Relaxed point defects in ZnIn2GeN4 (I-42m)

Each is one defect in a periodic cell, named by the atoms that it adds and removes. Nearby atoms may have rearranged, and its site needn't be the most stable one. Unless it was free, the lattice is the bulk crystal's, which may come from another functional.

Fe in place of one Ge atom (FeGe7In16N32Zn8, charge -1, atomic moments summing to 4.6 μB), loosely relaxed in r2SCAN:
64
Lattice="-9.5486 0 0 0 -9.5486 0 -4.7743 -4.7743 9.395" pbc="T T T"
Zn -9.553 -9.547 0.013
Zn -4.778 -9.547 0.001
Ge -2.391 -7.161 0.003
Zn -0.004 -4.773 0.001
Ge -7.169 -2.383 0.003
N -6.047 -8.272 1.029
N -1.281 -8.271 1.049
N -8.276 -6.041 1.027
N -3.506 -6.045 1.039
N -6.052 -3.499 1.039
N -1.279 -3.505 1.029
N -8.278 -1.273 1.049
N -3.51 -1.275 1.027
In -4.78 -7.163 2.345
In -7.167 -4.776 2.344
In -2.389 -4.771 2.345
In -4.775 -2.384 2.344
In -2.387 -9.561 2.359
In -7.171 -9.534 2.359
In -9.539 -7.165 2.358
In -9.566 -2.38 2.36
N -10.714 -10.711 3.638
N -8.39 -8.386 3.638
N -5.884 -10.664 3.65
N -3.671 -8.432 3.652
N -10.667 -5.88 3.652
N -5.885 -5.881 3.652
N -8.435 -3.667 3.651
N -3.67 -3.667 3.652
Zn -7.163 -11.936 4.712
Fe -9.554 -9.546 4.696
Ge -4.78 -9.547 4.696
Zn -11.942 -7.156 4.714
Zn -7.164 -7.158 4.683
Ge -9.552 -4.772 4.696
Ge -4.78 -4.772 4.697
Zn -2.395 -2.387 4.683
N -3.674 -10.662 5.743
N -5.885 -8.431 5.741
N -8.438 -5.878 5.743
N -3.673 -5.877 5.742
N -10.668 -3.666 5.741
N -5.886 -3.665 5.74
N -8.397 -10.703 5.751
N -10.712 -8.388 5.758
In -9.539 -11.928 7.033
In -4.782 -11.932 7.049
In -7.172 -9.561 7.033
In -11.934 -9.534 7.034
In -9.566 -7.166 7.035
In -4.777 -7.162 7.048
In -11.937 -4.774 7.049
In -7.168 -4.769 7.049
N -10.826 -10.823 8.345
N -8.276 -8.273 8.344
N -8.277 -13.054 8.364
N -13.054 -13.05 8.355
N -6.046 -10.823 8.365
N -13.059 -8.272 8.365
N -10.828 -6.041 8.365
N -6.05 -6.046 8.354
Ge -11.937 -11.932 9.389
Zn -9.553 -9.547 9.384
Ge -7.168 -7.162 9.389

Fe in place of one Ge atom (FeGe7In16N32Zn8, charge +1, atomic moments summing to 2.8 μB), loosely relaxed in r2SCAN:
64
Lattice="-9.5486 0 0 0 -9.5486 0 -4.7743 -4.7743 9.395" pbc="T T T"
Zn -4.778 -9.55 0.005
Zn -0.004 -9.546 -0.001
Ge -2.393 -7.158 0.001
Zn -9.549 -4.772 0.006
Ge -7.164 -2.387 -0.001
N -1.277 -8.273 1.045
N -8.276 -6.054 1.046
N -3.506 -6.045 1.037
N -6.052 -3.499 1.037
N -8.281 -1.27 1.046
N -3.497 -1.275 1.046
N -6.067 -8.28 1.052
N -1.271 -3.484 1.052
In -4.78 -7.156 2.342
In -7.163 -4.77 2.346
In -2.395 -4.771 2.342
In -4.781 -2.388 2.345
In -7.169 -9.56 2.361
In -2.396 -9.535 2.351
In -9.565 -7.154 2.351
In -9.54 -2.382 2.362
N -5.893 -10.665 3.661
N -10.627 -10.605 3.711
N -8.495 -8.475 3.709
N -3.671 -8.434 3.653
N -10.667 -5.881 3.653
N -5.896 -5.891 3.657
N -8.436 -3.659 3.661
N -3.66 -3.655 3.656
Zn -2.41 -11.948 4.733
Fe -9.557 -9.544 4.719
Ge -4.781 -9.545 4.691
Zn -7.153 -7.142 4.729
Zn -2.418 -7.135 4.668
Ge -9.555 -4.772 4.691
Ge -4.778 -4.773 4.7
Zn -7.145 -2.406 4.696
N -8.438 -10.661 5.683
N -3.663 -10.656 5.734
N -10.666 -8.434 5.654
N -5.898 -8.435 5.731
N -8.444 -5.89 5.734
N -3.665 -5.886 5.735
N -10.664 -3.654 5.731
N -5.887 -3.664 5.741
In -9.545 -11.938 7.038
In -4.779 -11.936 7.05
In -7.161 -9.555 7.038
In -11.936 -9.55 7.035
In -9.551 -7.164 7.035
In -4.779 -7.158 7.043
In -11.942 -4.772 7.044
In -7.164 -4.772 7.049
N -10.821 -10.822 8.342
N -13.045 -8.276 8.345
N -8.277 -8.278 8.342
N -10.823 -6.055 8.345
N -13.05 -13.05 8.352
N -8.28 -13.05 8.356
N -6.049 -10.819 8.357
N -6.049 -6.048 8.352
Ge -11.942 -11.937 9.389
Zn -9.552 -9.547 9.393
Ge -7.162 -7.157 9.389

Fe in place of one Ge atom (FeGe7In16N32Zn8, charge +3, atomic moments summing to 1 μB), loosely relaxed in r2SCAN:
64
Lattice="-9.5486 0 0 0 -9.5486 0 -4.7743 -4.7743 9.395" pbc="T T T"
Zn -4.776 -9.546 0.006
Zn -0.004 -9.547 0.002
Zn -4.777 -4.774 0.01
Zn -0.004 -4.774 0.006
Ge -7.162 -2.389 0.015
N -1.278 -8.273 1.036
N -8.273 -6.05 1.046
N -3.506 -6.045 1.037
N -6.048 -3.502 1.044
N -8.283 -1.269 1.048
N -3.501 -1.278 1.045
N -6.059 -8.285 1.053
N -1.266 -3.492 1.052
In -7.155 -9.568 2.348
In -2.401 -9.527 2.336
In -4.773 -7.155 2.346
In -9.574 -7.15 2.336
In -2.396 -4.777 2.346
In -9.533 -2.397 2.349
In -7.159 -4.774 2.356
In -4.776 -2.392 2.355
N -5.895 -10.662 3.67
N -10.594 -10.591 3.73
N -8.51 -8.507 3.729
N -3.654 -8.439 3.663
N -10.662 -5.898 3.664
N -5.888 -5.893 3.659
N -8.439 -3.657 3.67
N -3.656 -3.66 3.66
Zn -2.427 -7.126 4.646
Fe -9.556 -9.543 4.694
Ge -4.772 -9.549 4.7
Zn -7.131 -7.123 4.743
Ge -9.552 -4.78 4.701
Ge -4.782 -4.768 4.7
Zn -7.135 -2.417 4.656
Zn -2.423 -2.416 4.743
N -8.514 -10.585 5.648
N -3.65 -10.661 5.734
N -10.588 -8.512 5.663
N -5.894 -8.432 5.727
N -8.437 -5.902 5.733
N -3.659 -5.891 5.737
N -10.667 -3.657 5.728
N -5.896 -3.655 5.74
In -9.575 -11.947 7.052
In -4.777 -11.941 7.053
In -11.947 -9.571 7.06
In -7.151 -9.524 7.052
In -9.529 -7.154 7.06
In -4.779 -7.154 7.056
In -11.945 -4.772 7.057
In -7.159 -4.775 7.053
N -8.285 -13.042 8.344
N -6.057 -10.814 8.344
N -13.036 -8.275 8.346
N -10.824 -6.063 8.347
N -13.049 -13.052 8.36
N -10.816 -10.82 8.355
N -8.28 -8.284 8.355
N -6.048 -6.05 8.36
Ge -11.937 -11.94 9.394
Ge -7.172 -11.927 9.393
Ge -7.16 -7.162 9.393

Cu in place of one In atom (CuGe8In15N32Zn8, charge -2), loosely relaxed in r2SCAN:
64
Lattice="-9.5486 0 0 0 -9.5486 0 -4.7743 -4.7743 9.395" pbc="T T T"
Zn -9.551 -9.492 0.026
Zn -4.772 -9.543 0.01
Ge -2.353 -7.176 0.017
Ge -7.198 -7.143 0.018
Zn -9.54 -4.831 0.035
Zn -4.776 -4.776 0.012
Ge -7.165 -2.382 0.008
Ge -2.381 -2.386 0.006
N -6.054 -8.272 1.032
N -3.492 -6.044 1.033
N -1.268 -3.507 1.038
N -8.278 -1.261 1.037
N -3.485 -1.266 1.049
N -1.213 -8.224 1.052
N -8.334 -6.114 1.064
N -6.063 -3.504 1.052
In -2.326 -9.481 2.324
In -4.776 -7.156 2.336
In -7.228 -4.838 2.322
In -9.547 -2.383 2.348
In -4.773 -2.384 2.345
In -7.229 -9.476 2.36
Cu -9.583 -7.208 2.377
In -2.319 -4.838 2.363
N -5.898 -10.64 3.633
N -8.496 -8.365 3.631
N -3.654 -8.427 3.646
N -10.598 -5.95 3.632
N -5.894 -5.885 3.647
N -3.648 -3.674 3.637
N -10.665 -10.654 3.651
N -8.429 -3.66 3.651
Ge -9.541 -9.509 4.666
Ge -4.775 -9.538 4.676
Zn -11.883 -7.151 4.66
Zn -7.215 -7.157 4.662
Ge -9.561 -4.801 4.664
Ge -4.775 -4.773 4.678
Zn -7.165 -2.379 4.677
Zn -2.383 -2.386 4.679
N -8.44 -10.651 5.725
N -3.665 -10.655 5.725
N -10.668 -8.439 5.75
N -5.889 -8.426 5.723
N -8.433 -5.873 5.749
N -3.664 -5.885 5.728
N -10.657 -3.657 5.727
N -5.885 -3.655 5.726
In -9.546 -11.931 7.041
In -4.773 -11.932 7.04
In -7.164 -9.543 7.032
In -9.546 -7.159 7.039
In -4.774 -7.161 7.041
In -11.929 -4.772 7.031
In -7.159 -4.766 7.048
In -11.939 -9.55 7.05
N -13.038 -13.049 8.328
N -6.056 -10.819 8.329
N -8.274 -13.047 8.354
N -10.821 -10.821 8.353
N -13.05 -8.271 8.357
N -8.273 -8.271 8.354
N -10.821 -6.049 8.352
N -6.044 -6.048 8.353

Cu in place of one In atom (CuGe8In15N32Zn8, atomic moments summing to 1.7 μB), loosely relaxed in r2SCAN:
64
Lattice="-9.5486 0 0 0 -9.5486 0 -4.7743 -4.7743 9.395" pbc="T T T"
Zn -9.538 -9.514 0.023
Zn -4.777 -9.539 0.012
Ge -7.211 -7.181 0.006
Zn -4.778 -4.774 0.008
Zn -0.015 -4.791 0.017
Ge -7.173 -2.381 0.013
Ge -2.378 -2.38 0.01
N -6.068 -8.271 1.037
N -3.491 -6.043 1.031
N -1.27 -3.496 1.05
N -1.184 -8.158 1.079
N -8.392 -6.132 1.078
N -6.07 -3.519 1.052
N -8.279 -1.261 1.052
N -3.479 -1.245 1.051
In -2.331 -9.493 2.336
Cu -9.539 -7.187 2.339
In -4.774 -7.16 2.329
In -7.215 -4.828 2.333
In -2.333 -4.823 2.348
In -4.773 -2.384 2.343
In -7.214 -9.491 2.364
In -9.547 -2.383 2.358
N -5.904 -10.641 3.637
N -3.652 -8.429 3.636
N -8.529 -8.338 3.621
N -10.559 -5.996 3.591
N -5.892 -5.892 3.636
N -3.638 -3.682 3.631
N -10.659 -10.646 3.655
N -8.43 -3.673 3.651
Ge -9.564 -9.507 4.69
Ge -4.774 -9.537 4.675
Zn -11.905 -7.176 4.67
Zn -7.188 -7.151 4.674
Ge -9.519 -4.818 4.677
Ge -4.773 -4.78 4.67
Zn -7.165 -2.383 4.683
Zn -2.383 -2.386 4.678
N -3.661 -10.656 5.716
N -8.45 -10.646 5.726
N -5.89 -8.421 5.717
N -3.647 -5.898 5.708
N -10.654 -3.694 5.706
N -5.882 -3.664 5.716
N -10.673 -8.427 5.762
N -8.419 -5.892 5.76
In -9.557 -11.94 7.039
In -4.776 -11.93 7.02
In -7.166 -9.531 7.028
In -4.773 -7.156 7.039
In -11.934 -4.785 7.032
In -7.148 -4.765 7.05
In -11.951 -9.549 7.051
In -9.548 -7.157 7.061
N -13.059 -13.061 8.322
N -6.042 -10.803 8.319
N -8.258 -13.039 8.365
N -10.852 -10.834 8.369
N -13.059 -8.277 8.367
N -8.269 -8.269 8.365
N -10.826 -6.047 8.366
N -6.031 -6.03 8.37
Ge -7.13 -11.903 9.387

Cu in place of one In atom (CuGe8In15N32Zn8, charge +2), loosely relaxed in r2SCAN:
64
Lattice="-9.5486 0 0 0 -9.5486 0 -4.7743 -4.7743 9.395" pbc="T T T"
Zn -4.769 -9.544 0.007
Ge -2.433 -7.106 -0.001
Ge -7.171 -2.37 0
Ge -2.419 -2.364 0.029
Zn -4.746 -4.726 0.052
N -6.049 -8.204 1.049
N -1.318 -8.245 0.997
N -8.244 -5.929 0.963
N -8.315 -1.237 1.014
N -3.455 -5.976 1.105
N -6.062 -3.464 1.053
N -1.313 -3.483 1.069
N -3.52 -1.235 1.064
Cu -9.581 -7.019 1.626
In -7.034 -9.635 2.2
In -2.4 -9.48 2.332
In -4.769 -7.089 2.348
In -9.571 -2.362 2.326
In -7.193 -4.728 2.358
In -4.73 -2.42 2.358
In -2.174 -4.882 2.513
N -9.2 -7.575 3.303
N -10.729 -10.667 3.647
N -8.594 -8.549 3.587
N -3.717 -8.43 3.643
N -5.879 -5.821 3.645
N -5.918 -10.663 3.659
N -3.615 -3.686 3.654
N -8.441 -3.589 3.654
Ge -9.65 -4.698 4.598
Zn -2.469 -11.94 4.72
Ge -4.83 -9.529 4.698
Ge -4.759 -4.731 4.697
Zn -7.164 -2.389 4.695
Ge -9.781 -9.747 4.898
Zn -2.612 -7.33 4.861
Zn -6.979 -6.868 4.902
N -5.952 -8.383 5.72
N -3.666 -5.883 5.744
N -8.517 -5.837 5.676
N -5.896 -3.654 5.746
N -10.705 -3.614 5.741
N -8.462 -10.664 5.77
N -3.709 -10.619 5.75
N -10.726 -8.417 5.77
In -9.582 -11.965 7.086
In -4.812 -11.913 7.061
In -12.006 -9.559 7.132
In -7.202 -9.499 7.067
In -9.568 -7.114 7.053
In -4.819 -7.12 7.093
In -11.952 -4.746 7.056
In -7.211 -4.728 7.056
N -6.085 -10.784 8.344
N -13.053 -13.007 8.355
N -8.31 -13.027 8.379
N -10.794 -10.782 8.374
N -13.09 -8.234 8.37
N -8.307 -8.229 8.359
N -10.843 -6.015 8.363
N -6.094 -6.004 8.365
Zn -4.801 -14.272 9.381
Ge -11.931 -11.89 9.376
Zn -4.846 -9.475 9.391

Cu in place of one In atom (CuGe8In15N32Zn8, charge +4), loosely relaxed in r2SCAN:
64
Lattice="-9.5486 0 0 0 -9.5486 0 -4.7743 -4.7743 9.395" pbc="T T T"
Zn -4.78 -9.55 0.012
Zn -9.55 -9.514 0.014
Ge -7.181 -2.374 0.014
Ge -2.419 -2.338 0.002
N -1.33 -8.263 0.986
N -6.067 -8.228 1.041
N -3.558 -6.061 1.015
N -8.241 -5.943 0.956
N -1.276 -3.467 1.037
N -8.321 -1.257 1.047
N -6.062 -3.466 1.059
N -3.51 -1.24 1.062
Cu -9.589 -7.033 1.566
In -7.096 -9.594 2.227
In -2.564 -4.654 2.153
In -2.39 -9.489 2.333
In -7.158 -4.773 2.332
In -9.578 -2.364 2.35
In -4.792 -7.152 2.355
In -4.793 -2.347 2.354
N -9.309 -7.474 3.296
N -3.713 -8.456 3.642
N -8.649 -8.413 3.6
N -5.862 -5.837 3.64
N -8.425 -3.635 3.629
N -10.711 -10.662 3.655
N -5.949 -10.636 3.663
N -3.626 -3.654 3.657
Zn -7.118 -11.892 4.727
Zn -2.45 -11.922 4.7
Ge -4.823 -9.544 4.7
Ge -4.756 -4.748 4.695
Ge -9.773 -9.72 4.899
Zn -2.654 -7.396 4.905
Zn -6.917 -6.913 4.901
Ge -9.3 -4.527 4.923
N -3.694 -10.642 5.735
N -5.926 -8.404 5.736
N -3.639 -5.885 5.722
N -10.681 -3.658 5.727
N -5.889 -3.656 5.733
N -8.463 -10.666 5.758
N -10.721 -8.408 5.786
N -8.418 -5.888 5.768
In -9.575 -11.921 7.123
In -4.795 -11.915 7.059
In -12.025 -9.559 7.122
In -7.19 -9.508 7.069
In -9.581 -7.138 7.099
In -4.788 -7.137 7.09
In -11.951 -4.777 7.073
In -7.106 -4.723 7.132
N -13.055 -13.03 8.346
N -6.084 -10.801 8.344
N -8.317 -13.057 8.356
N -10.829 -10.788 8.36
N -13.083 -8.243 8.38
N -8.295 -8.249 8.373
N -10.844 -6.023 8.382
N -6.041 -6.031 8.385
Ge -11.942 -11.914 9.37
Ge -7.205 -11.92 9.361
Zn -9.61 -9.492 9.383
Zn -4.823 -9.498 9.371

Cu in place of one In atom (CuGe8In15N32Zn8, charge -4), loosely relaxed in r2SCAN:
64
Lattice="-9.5486 0 0 0 -9.5486 0 -4.7743 -4.7743 9.395" pbc="T T T"
Zn -4.777 -9.54 0.008
Zn -0.011 -9.486 0.024
Ge -2.36 -7.172 0.018
Ge -7.201 -7.141 0.018
Zn -9.553 -4.832 0.025
Zn -4.784 -4.772 0.01
Ge -7.173 -2.38 0.009
Ge -2.39 -2.384 0.008
N -6.058 -8.272 1.031
N -1.229 -8.221 1.04
N -8.333 -6.092 1.038
N -3.503 -6.04 1.029
N -1.276 -3.505 1.036
N -8.286 -1.257 1.033
N -3.491 -1.26 1.049
N -6.071 -3.501 1.053
In -2.328 -9.475 2.327
In -4.782 -7.152 2.339
Cu -9.591 -7.12 2.347
In -7.238 -4.837 2.326
In -9.556 -2.378 2.347
In -4.781 -2.378 2.344
In -7.241 -9.471 2.361
In -2.326 -4.837 2.36
N -5.905 -10.636 3.634
N -8.499 -8.37 3.638
N -3.66 -8.423 3.65
N -3.658 -3.667 3.634
N -10.671 -10.65 3.656
N -10.627 -5.929 3.654
N -5.905 -5.884 3.651
N -8.441 -3.657 3.653
Ge -9.539 -9.506 4.667
Ge -4.78 -9.537 4.677
Zn -11.888 -7.152 4.66
Zn -7.228 -7.157 4.657
Ge -9.569 -4.8 4.669
Ge -4.781 -4.771 4.676
Zn -7.172 -2.377 4.673
Zn -2.387 -2.384 4.678
N -8.443 -10.657 5.727
N -3.669 -10.655 5.724
N -10.672 -8.441 5.749
N -5.893 -8.426 5.722
N -3.673 -5.882 5.727
N -10.664 -3.65 5.728
N -5.894 -3.651 5.718
N -8.439 -5.869 5.754
In -9.557 -11.926 7.041
In -4.782 -11.93 7.04
In -7.174 -9.537 7.032
In -9.558 -7.155 7.04
In -4.785 -7.155 7.041
In -11.936 -4.769 7.032
In -7.164 -4.76 7.049
In -11.946 -9.544 7.051
N -13.046 -13.045 8.329
N -6.069 -10.815 8.325
N -8.285 -13.039 8.352
N -10.827 -10.816 8.353
N -13.061 -8.264 8.356
N -8.285 -8.267 8.357
N -10.829 -6.042 8.357
N -6.056 -6.044 8.355

Cu in place of one In atom (CuGe8In15N32Zn8, charge -1, atomic moments summing to 0.9 μB), loosely relaxed in r2SCAN:
64
Lattice="-9.5486 0 0 0 -9.5486 0 -4.7743 -4.7743 9.395" pbc="T T T"
Zn -9.54 -9.53 0.014
Zn -4.774 -9.542 0.013
Ge -7.21 -7.173 0.013
Ge -2.336 -7.151 0.012
Zn -9.556 -4.796 0.019
Zn -4.772 -4.78 0.016
Ge -7.166 -2.388 0.009
Ge -2.38 -2.383 0.006
N -6.063 -8.273 1.038
N -3.479 -6.046 1.037
N -1.273 -3.498 1.044
N -8.273 -1.272 1.043
N -1.165 -8.206 1.056
N -8.379 -6.12 1.063
N -6.068 -3.52 1.055
N -3.477 -1.252 1.051
In -2.316 -9.49 2.33
Cu -9.566 -7.151 2.291
In -4.771 -7.16 2.332
In -7.228 -4.833 2.332
In -4.773 -2.385 2.342
In -7.222 -9.494 2.367
In -2.323 -4.823 2.368
In -9.546 -2.385 2.353
N -5.893 -10.645 3.635
N -8.518 -8.375 3.613
N -3.641 -8.426 3.639
N -10.565 -5.939 3.614
N -5.895 -5.893 3.639
N -3.649 -3.674 3.636
N -10.662 -10.659 3.657
N -8.427 -3.661 3.657
Ge -9.544 -9.516 4.676
Ge -4.768 -9.538 4.671
Zn -11.875 -7.151 4.662
Zn -7.217 -7.169 4.656
Ge -9.547 -4.797 4.68
Ge -4.775 -4.779 4.673
Zn -7.162 -2.381 4.683
Zn -2.381 -2.387 4.683
N -8.442 -10.654 5.736
N -3.661 -10.654 5.723
N -5.888 -8.427 5.714
N -3.654 -5.892 5.716
N -10.651 -3.66 5.735
N -5.883 -3.663 5.723
N -10.665 -8.439 5.755
N -8.427 -5.879 5.755
In -4.77 -11.934 7.027
In -11.939 -9.552 7.049
In -7.161 -9.539 7.03
In -9.545 -7.16 7.047
In -4.771 -7.162 7.032
In -11.927 -4.782 7.03
In -7.155 -4.767 7.049
In -9.547 -11.932 7.059
N -13.049 -13.064 8.324
N -6.041 -10.81 8.324
N -8.253 -13.041 8.373
N -10.842 -10.829 8.375
N -13.054 -8.278 8.359
N -8.272 -8.274 8.361
N -10.82 -6.052 8.361
N -6.039 -6.05 8.352

Cu in place of one In atom (CuGe8In15N32Zn8, charge +1, atomic moments summing to 2.5 μB), loosely relaxed in r2SCAN:
64
Lattice="-9.5486 0 0 0 -9.5486 0 -4.7743 -4.7743 9.395" pbc="T T T"
Zn -9.529 -9.525 0.023
Zn -4.774 -9.544 0.008
Ge -7.192 -7.195 0.004
Ge -2.352 -7.124 0.003
Zn -4.774 -4.774 0.005
Zn -0.021 -4.791 0.023
Ge -7.172 -2.386 0.01
Ge -2.378 -2.383 0.008
N -6.055 -8.277 1.036
N -3.491 -6.043 1.034
N -6.064 -3.519 1.046
N -1.27 -3.5 1.05
N -3.482 -1.251 1.045
N -1.176 -8.174 1.11
N -8.372 -6.15 1.11
N -8.279 -1.268 1.05
In -7.197 -9.51 2.346
In -2.353 -9.512 2.343
Cu -9.554 -7.152 2.34
In -4.773 -7.159 2.331
In -7.195 -4.806 2.342
In -2.355 -4.806 2.344
In -4.776 -2.383 2.343
In -9.548 -2.385 2.356
N -5.907 -10.643 3.639
N -3.655 -8.428 3.639
N -8.542 -8.328 3.572
N -10.561 -5.986 3.578
N -5.89 -5.891 3.636
N -3.641 -3.675 3.638
N -10.665 -10.652 3.651
N -8.43 -3.67 3.651
Ge -9.586 -9.51 4.682
Ge -4.778 -9.537 4.676
Zn -11.92 -7.178 4.673
Zn -7.182 -7.134 4.669
Ge -9.513 -4.807 4.681
Ge -4.775 -4.777 4.672
Zn -7.164 -2.381 4.684
Zn -2.387 -2.385 4.683
N -3.665 -10.654 5.719
N -8.45 -10.628 5.71
N -5.906 -8.414 5.705
N -3.646 -5.897 5.71
N -10.652 -3.69 5.712
N -5.885 -3.665 5.718
N -10.677 -8.418 5.752
N -8.423 -5.898 5.753
In -9.545 -11.936 7.039
In -4.775 -11.933 7.021
In -11.949 -9.55 7.046
In -7.163 -9.534 7.034
In -4.773 -7.16 7.04
In -11.933 -4.785 7.036
In -7.148 -4.77 7.047
In -9.55 -7.158 7.064
N -13.062 -13.063 8.333
N -6.033 -10.807 8.329
N -8.246 -13.038 8.369
N -10.85 -10.835 8.366
N -13.063 -8.29 8.372
N -8.267 -8.27 8.362
N -10.829 -6.05 8.365
N -6.027 -6.027 8.374

Cu in place of one In atom (CuGe8In15N32Zn8, charge +3, atomic moments summing to 0.8 μB), loosely relaxed in r2SCAN:
64
Lattice="-9.5486 0 0 0 -9.5486 0 -4.7743 -4.7743 9.395" pbc="T T T"
Zn -9.541 -9.51 0.029
Zn -4.793 -9.547 0.019
Ge -7.184 -2.361 0.025
Ge -2.414 -2.338 0.001
N -8.24 -5.954 0.941
N -1.339 -8.263 1.008
N -6.068 -8.246 1.041
N -3.564 -6.057 1.016
N -1.274 -3.47 1.036
N -6.066 -3.469 1.058
N -8.305 -1.243 1.072
N -3.51 -1.246 1.06
Cu -9.598 -7.048 1.57
In -2.548 -4.668 2.164
In -7.165 -9.513 2.31
In -2.385 -9.501 2.348
In -7.171 -4.794 2.319
In -4.799 -7.162 2.353
In -9.579 -2.356 2.358
In -4.808 -2.337 2.352
N -9.304 -7.365 3.353
N -3.715 -8.457 3.648
N -5.875 -5.85 3.641
N -3.637 -3.661 3.649
N -8.419 -3.641 3.626
N -10.723 -10.675 3.669
N -5.949 -10.627 3.659
N -8.643 -8.404 3.67
Zn -7.126 -11.888 4.724
Zn -2.442 -11.92 4.692
Ge -4.822 -9.547 4.707
Ge -4.767 -4.758 4.688
Ge -9.706 -9.637 4.808
Zn -6.981 -6.975 4.846
Zn -2.618 -7.393 4.893
Ge -9.296 -4.556 4.908
N -8.462 -10.657 5.736
N -3.695 -10.647 5.74
N -5.92 -8.405 5.742
N -3.638 -5.887 5.711
N -10.677 -3.68 5.714
N -5.89 -3.659 5.731
N -10.723 -8.421 5.791
N -8.406 -5.884 5.791
In -9.564 -11.907 7.082
In -4.795 -11.918 7.058
In -12.011 -9.562 7.116
In -7.195 -9.518 7.057
In -9.584 -7.148 7.095
In -4.787 -7.137 7.08
In -11.951 -4.78 7.067
In -7.102 -4.726 7.136
N -8.323 -13.052 8.349
N -13.052 -13.036 8.34
N -10.82 -10.805 8.347
N -6.092 -10.807 8.341
N -8.29 -8.251 8.374
N -13.076 -8.235 8.376
N -10.842 -6.026 8.382
N -6.028 -6.029 8.389
Ge -11.938 -11.919 9.373
Ge -7.21 -11.926 9.366
Zn -9.609 -9.498 9.381
Zn -4.809 -9.509 9.369
